Relaxed structures from a DFT study of gaseous Mg(O2CH); name: (formato)magnesium

They can include metastable forms and fragments. An ion may have rearranged or come apart. Learned potentials proposed many of the starting structures.

The neutral form of Mg(O2CH) (1 C, 1 H, 1 Mg and 2 O atoms, doublet), relaxed in ωB97X-D3(BJ):
5
pbc="F F F"
Mg 0.358 -1.034 1.498
O 0.393 0.824 0.626
C -0.096 0.277 -0.402
O -0.348 -0.959 -0.433
H -0.308 0.892 -1.289

The cation of Mg(O2CH) (1 C, 1 H, 1 Mg and 2 O atoms, charge +1, singlet), relaxed in ωB97X-D3(BJ):
5
pbc="F F F"
Mg 0.352 -0.97 1.407
O 0.39 0.808 0.656
C -0.098 0.269 -0.39
O -0.326 -0.984 -0.401
H -0.319 0.877 -1.272

The anion of Mg(O2CH) (1 C, 1 H, 1 Mg and 2 O atoms, charge -1, singlet), relaxed in ωB97X-D3(BJ):
5
pbc="F F F"
Mg 0.409 -0.877 1.786
O -0.867 -0.688 -0.063
C -0.106 0.227 -0.461
O 0.894 0.636 0.178
H -0.33 0.703 -1.44
